Relaxed structures from a DFT study of these cases:
- the reaction pyridine → C5H4N* + H* (by C-H scission) on amorphous WO3 with 4.1 OH per nm² (a model of tungsten's native oxide)
- the reaction pyridine → C5H5N(H)* (in which the surface's O-H bond parts, with what it took from the surface in brackets) on amorphous WO3 with 4.1 OH per nm² (a model of tungsten's native oxide)
- pyridine adsorbed on amorphous WO3 with 4.1 OH per nm² (a model of tungsten's native oxide)

They can include metastable forms and reference structures, such as a clean host or a free molecule. Learned potentials proposed many of the starting structures, and made any amorphous part.

A slab (C5H11NO75W24), relaxed in r2SCAN+rVV10 with the first 41 atoms held:
116
Lattice="13 0 0 -6.5 11.2583 0 0 0 30" pbc="T T F"
O 9.265 6.312 6
O 4.03 7.802 6.834
O 5.082 1.396 6.901
O 6.802 7.093 6.996
W 8.525 6.497 7.505
O 9.619 2.319 7.848
W 5.19 7.299 7.954
O -4.59 11.031 8.09
O 8.461 4.839 8.161
O -3.351 7.589 8.39
W 5.209 1.922 8.495
O -0.436 8.037 8.542
O 4.078 3.421 8.591
O 6.772 2.964 8.651
O 0 2.267 8.779
O 4.562 5.848 8.786
O 1.914 5.646 9.039
W 8.707 3.062 9.056
O 5.324 8.605 9.173
O 6.236 0.538 9.312
O -2.498 9.728 9.434
O 3.776 1.086 9.534
O 7.17 6.813 9.628
W -1.751 8.041 9.59
W 3.144 4.679 9.686
W -3.952 10.958 9.659
O -5.116 9.355 10.006
O -2.032 6.262 10.066
O 8.383 1.628 10.191
O 9.856 3.882 10.182
O 2.038 3.284 10.321
W 0.402 2.379 10.408
O 1.269 0.734 10.642
W 6.707 8.163 10.662
O -0.513 4.042 10.75
W 7.045 0.512 11.014
O 11.819 1.503 11.228
O 2.555 7.682 11.188
O 1.342 10.29 11.179
O 3.686 5.254 11.292
O -0.996 8.367 11.286
O 5.689 9.831 11.317
W -1.937 4.942 11.456
O 5.28 7.29 11.645
O 5.379 0.2 11.746
O -3.49 10.374 11.773
O 9.285 5.777 12.071
O 7.771 7.867 12.166
W 5.131 11.234 12.224
O -0.988 6.11 12.439
W 3.584 7.037 12.363
O 7.267 1.684 12.507
O 3.205 1.621 12.738
O 3.48 10.952 12.717
O 0.666 2.846 12.843
O 10.635 3.741 12.783
W 3.888 0.081 12.979
W -0.678 8.132 13.171
W 8.755 6.865 13.404
O 1.046 8.634 13.351
O 2.402 5.988 13.477
O -2.673 7.702 13.492
O 3.601 8.436 13.581
O -1.288 9.694 13.626
O 6.133 11.211 13.671
O 4.684 5.835 14.123
O 7.287 5.885 14.082
O 5.345 0.918 14.227
W 6.829 1.899 14.316
O 8.641 2.896 14.354
O 6.092 3.476 14.409
W 2.408 9.757 14.44
O 1.453 11.253 14.418
W 0.746 3.247 14.529
O -3.541 10.749 14.576
O 10.954 1.751 14.673
O 2.63 3.493 14.748
W 10.176 3.715 14.707
O 9.706 5.457 14.672
O 8.145 8.334 14.706
O -0.881 4.058 14.778
O -0.521 7.157 14.842
W 3.114 5.303 15.117
H -1.35 6.719 15.088
O 3.966 10.449 15.34
H 0.507 5.794 15.399
O 0.448 1.758 15.458
O 1.129 5.041 15.542
W 6.123 5.482 15.491
W 11.78 0.468 15.644
W -4.614 9.801 15.754
O 1.807 9.005 15.864
H 4.184 0.794 16.097
O 6.674 10.399 16.126
O 7.125 1.778 16.229
O 4.466 4.694 16.225
O 2.891 6.751 16.211
H 2.288 7.542 16.206
O 6.13 6.961 16.316
H 7.639 1.045 16.582
H 7.338 3.536 16.63
O 10.194 3.489 16.559
O 7.204 4.508 16.645
C 3.564 1.082 16.934
H 10.6 2.744 17.043
N 2.406 0.426 17.075
O -3.837 9.063 17.075
O 11.399 1.036 17.222
H 4.904 2.587 17.633
C 3.96 2.088 17.8
C 1.613 0.742 18.11
H 0.696 0.177 18.205
C 3.123 2.438 18.848
C 1.93 1.746 19.007
H 3.398 3.233 19.53
H 1.246 1.972 19.813

A slab (C5H11NO75W24), relaxed in r2SCAN+rVV10 with the first 41 atoms held:
116
Lattice="13 0 0 -6.5 11.2583 0 0 0 30" pbc="T T F"
O 9.265 6.312 6
O 4.03 7.802 6.834
O 5.082 1.396 6.901
O 6.802 7.093 6.996
W 8.525 6.497 7.505
O 9.619 2.319 7.848
W 5.19 7.299 7.954
O -4.59 11.031 8.09
O 8.461 4.839 8.161
O -3.351 7.589 8.39
W 5.209 1.922 8.495
O -0.436 8.037 8.542
O 4.078 3.421 8.591
O 6.772 2.964 8.651
O 0 2.267 8.779
O 4.562 5.848 8.786
O 1.914 5.646 9.039
W 8.707 3.062 9.056
O 5.324 8.605 9.173
O 6.236 0.538 9.312
O -2.498 9.728 9.434
O 3.776 1.086 9.534
O 7.17 6.813 9.628
W -1.751 8.041 9.59
W 3.144 4.679 9.686
W -3.952 10.958 9.659
O -5.116 9.355 10.006
O -2.032 6.262 10.066
O 8.383 1.628 10.191
O 9.856 3.882 10.182
O 2.038 3.284 10.321
W 0.402 2.379 10.408
O 1.269 0.734 10.642
W 6.707 8.163 10.662
O -0.513 4.042 10.75
W 7.045 0.512 11.014
O 11.819 1.503 11.228
O 2.555 7.682 11.188
O 1.342 10.29 11.179
O 3.686 5.254 11.292
O -0.996 8.367 11.286
O 5.687 9.831 11.325
W -1.936 4.93 11.445
O 5.278 7.284 11.632
O 5.351 0.171 11.719
O -3.517 10.404 11.783
O 9.232 5.731 12.03
O 7.744 7.888 12.199
W 5.122 11.236 12.226
O -1.018 6.108 12.442
W 3.583 7.029 12.357
O 7.261 1.601 12.515
O 3.244 1.717 12.59
O 3.471 10.959 12.725
O 10.631 3.734 12.769
W 3.889 0.181 12.921
O 0.628 2.823 12.859
W -0.728 8.155 13.172
O 0.999 8.643 13.348
W 8.733 6.805 13.359
O -2.725 7.693 13.425
O 2.373 6.003 13.474
O 3.606 8.443 13.553
O -1.375 9.692 13.666
O 6.113 11.217 13.681
O 4.648 5.856 14.115
O 7.254 5.874 14.054
O 5.258 0.918 14.257
O 8.596 2.935 14.283
O 6.029 3.519 14.287
W 6.753 1.927 14.368
W 2.4 9.75 14.411
O 1.4 11.193 14.424
W 0.7 3.254 14.539
O -3.756 10.938 14.495
O 10.918 1.767 14.669
O 2.583 3.491 14.731
W 10.126 3.711 14.683
O 9.695 5.47 14.65
O -0.919 4.077 14.778
O -0.6 7.153 14.836
O 8.173 8.231 14.827
H -1.392 6.607 14.975
W 3.09 5.297 15.102
O 3.958 10.457 15.336
H 0.481 5.808 15.378
O 0.4 1.786 15.509
O 1.097 5.054 15.527
W 6.098 5.431 15.469
W -4.68 9.833 15.587
W 11.735 0.502 15.663
O 1.843 8.932 15.826
O 7.121 1.835 16.123
O 6.698 10.496 16.13
O 4.441 4.638 16.18
H 2.344 7.54 16.161
O 2.886 6.702 16.261
O 6.114 6.896 16.329
H 7.248 3.438 16.544
O 10.125 3.493 16.535
O 7.172 4.432 16.589
H -1.303 10.616 16.574
H 7.112 0.597 16.966
H 10.488 2.73 17.025
O -3.719 9.626 16.983
O 11.288 1.036 17.235
C -0.576 10.188 17.253
N 0.517 10.922 17.492
H -1.619 8.38 17.658
C -0.724 8.954 17.853
C 1.509 10.5 18.283
H 2.363 11.159 18.374
C 0.285 8.494 18.689
C 1.416 9.274 18.908
H 0.198 7.524 19.161
H 2.225 8.931 19.537

A slab (C5H11NO75W24), relaxed in r2SCAN+rVV10 with the first 41 atoms held:
116
Lattice="13 0 0 -6.5 11.2583 0 0 0 30" pbc="T T F"
O 9.265 6.312 6
O 4.03 7.802 6.834
O 5.082 1.396 6.901
O 6.802 7.093 6.996
W 8.525 6.497 7.505
O 9.619 2.319 7.848
W 5.19 7.299 7.954
O -4.59 11.031 8.09
O 8.461 4.839 8.161
O -3.351 7.589 8.39
W 5.209 1.922 8.495
O -0.436 8.037 8.542
O 4.078 3.421 8.591
O 6.772 2.964 8.651
O 0 2.267 8.779
O 4.562 5.848 8.786
O 1.914 5.646 9.039
W 8.707 3.062 9.056
O 5.324 8.605 9.173
O 6.236 0.538 9.312
O -2.498 9.728 9.434
O 3.776 1.086 9.534
O 7.17 6.813 9.628
W -1.751 8.041 9.59
W 3.144 4.679 9.686
W -3.952 10.958 9.659
O -5.116 9.355 10.006
O -2.032 6.262 10.066
O 8.383 1.628 10.191
O 9.856 3.882 10.182
O 2.038 3.284 10.321
W 0.402 2.379 10.408
O 1.269 0.734 10.642
W 6.707 8.163 10.662
O -0.513 4.042 10.75
W 7.045 0.512 11.014
O 11.819 1.503 11.228
O 2.555 7.682 11.188
O 1.342 10.29 11.179
O 3.686 5.254 11.292
O -0.996 8.367 11.286
O 5.693 9.825 11.35
W -1.937 4.913 11.48
O 5.252 7.29 11.635
O 5.371 0.175 11.734
O -3.509 10.41 11.773
O 9.201 5.715 11.993
O 7.701 7.851 12.209
W 5.11 11.241 12.226
W 3.578 7.034 12.361
O 7.217 1.67 12.513
O -1.013 6.121 12.455
O 3.256 1.711 12.624
O 3.456 10.967 12.721
O 10.646 3.758 12.78
W 3.884 0.161 12.932
O 0.598 2.861 12.947
W -0.74 8.156 13.162
O -2.749 7.715 13.34
W 8.76 6.755 13.36
O 0.981 8.662 13.381
O 2.371 5.982 13.482
O 3.557 8.434 13.585
O 12.58 0.023 13.689
O -1.398 9.695 13.655
O 4.638 5.854 14.135
O 7.219 5.855 14.066
O 5.299 0.914 14.239
W 6.791 1.897 14.33
O 8.58 2.891 14.312
O 7.934 0.005 14.437
O 6.038 3.47 14.42
W 2.39 9.767 14.448
O -3.75 10.936 14.487
W 0.661 3.27 14.624
O 9.677 5.503 14.611
O 10.867 1.792 14.832
O 2.544 3.506 14.835
W 10.09 3.68 14.848
O -0.674 7.142 14.829
O -0.972 4.069 14.9
H -1.442 6.547 14.877
O 8.227 8.192 14.865
W 3.056 5.322 15.125
H 0.441 5.869 15.331
O 3.956 10.441 15.33
O 1.052 5.115 15.532
W 6.076 5.465 15.472
O 0.375 1.784 15.579
W -4.653 9.812 15.584
W 11.741 0.48 15.728
O 1.797 8.999 15.874
O 6.708 10.438 16.085
O 7.111 1.791 16.234
O 4.421 4.69 16.212
H 2.302 7.576 16.19
O 2.864 6.75 16.254
O 6.13 6.923 16.349
H 7.756 1.161 16.571
H 7.236 3.501 16.623
O 9.905 3.663 16.575
O 7.153 4.483 16.66
O -3.726 9.661 17.01
O 11.368 0.836 17.345
H -1.538 5.672 17.339
H 9.299 5.015 17.379
N 9.497 5.901 17.891
C -2.226 6.302 17.889
H 7.526 6.159 18.418
C 8.522 6.565 18.523
H -0.842 7.788 18.532
C -1.867 7.449 18.562
C -4.166 7.707 19.229
C -2.851 8.155 19.244
H 8.047 8.257 19.725
H -2.599 9.07 19.762

A slab (C5H11NO75W24), relaxed in r2SCAN+rVV10 with the first 41 atoms held:
116
Lattice="13 0 0 -6.5 11.2583 0 0 0 30" pbc="T T F"
O 9.265 6.312 6
O 4.03 7.802 6.834
O 5.082 1.396 6.901
O 6.802 7.093 6.996
W 8.525 6.497 7.505
O 9.619 2.319 7.848
W 5.19 7.299 7.954
O -4.59 11.031 8.09
O 8.461 4.839 8.161
O -3.351 7.589 8.39
W 5.209 1.922 8.495
O -0.436 8.037 8.542
O 4.078 3.421 8.591
O 6.772 2.964 8.651
O 0 2.267 8.779
O 4.562 5.848 8.786
O 1.914 5.646 9.039
W 8.707 3.062 9.056
O 5.324 8.605 9.173
O 6.236 0.538 9.312
O -2.498 9.728 9.434
O 3.776 1.086 9.534
O 7.17 6.813 9.628
W -1.751 8.041 9.59
W 3.144 4.679 9.686
W -3.952 10.958 9.659
O -5.116 9.355 10.006
O -2.032 6.262 10.066
O 8.383 1.628 10.191
O 9.856 3.882 10.182
O 2.038 3.284 10.321
W 0.402 2.379 10.408
O 1.269 0.734 10.642
W 6.707 8.163 10.662
O -0.513 4.042 10.75
W 7.045 0.512 11.014
O 11.819 1.503 11.228
O 2.555 7.682 11.188
O 1.342 10.29 11.179
O 3.686 5.254 11.292
O -0.996 8.367 11.286
O 5.692 9.826 11.35
W -1.937 4.913 11.48
O 5.252 7.29 11.635
O 5.371 0.176 11.735
O -3.509 10.41 11.773
O 9.201 5.714 11.993
O 7.701 7.851 12.208
W 5.108 11.241 12.227
W 3.577 7.034 12.361
O 7.218 1.67 12.514
O -1.012 6.121 12.454
O 3.255 1.711 12.625
O 3.454 10.967 12.722
O 10.647 3.758 12.78
W 3.884 0.161 12.933
O 0.599 2.863 12.946
W -0.739 8.158 13.161
O -2.748 7.715 13.337
W 8.761 6.755 13.359
O 0.981 8.664 13.381
O 2.372 5.983 13.482
O 3.557 8.435 13.585
O 12.578 0.023 13.69
O -1.397 9.695 13.655
O 4.638 5.853 14.134
O 7.22 5.856 14.066
O 5.3 0.915 14.24
W 6.792 1.898 14.33
O 8.581 2.892 14.313
O 7.934 0.006 14.44
O 6.038 3.471 14.419
W 2.389 9.767 14.448
O -3.749 10.935 14.489
W 0.662 3.271 14.624
O 9.678 5.504 14.611
O 10.867 1.792 14.831
O 2.545 3.506 14.835
W 10.091 3.68 14.849
O -0.673 7.143 14.828
O -0.971 4.07 14.901
H -1.44 6.546 14.874
O 8.231 8.19 14.867
W 3.057 5.321 15.126
H 0.444 5.869 15.335
O 3.955 10.441 15.331
O 1.053 5.115 15.534
W 6.076 5.466 15.47
O 0.376 1.784 15.577
W -4.652 9.811 15.585
W 11.741 0.479 15.726
O 1.796 8.998 15.874
O 6.709 10.436 16.084
O 7.109 1.796 16.236
O 4.422 4.69 16.212
H 2.303 7.577 16.19
O 2.865 6.751 16.253
O 6.13 6.924 16.348
H 7.753 1.166 16.574
H 7.235 3.501 16.621
O 9.906 3.663 16.575
O 7.153 4.484 16.658
O -3.726 9.662 17.013
O 11.371 0.835 17.344
H -1.547 5.688 17.334
H 9.293 5.018 17.377
N 9.488 5.902 17.89
C -2.237 6.312 17.887
H 7.518 6.141 18.426
C 8.51 6.557 18.529
H -0.862 7.804 18.535
C -1.885 7.458 18.566
C -4.185 7.698 19.238
C -2.872 8.154 19.252
H 8.026 8.24 19.739
H -2.625 9.069 19.774
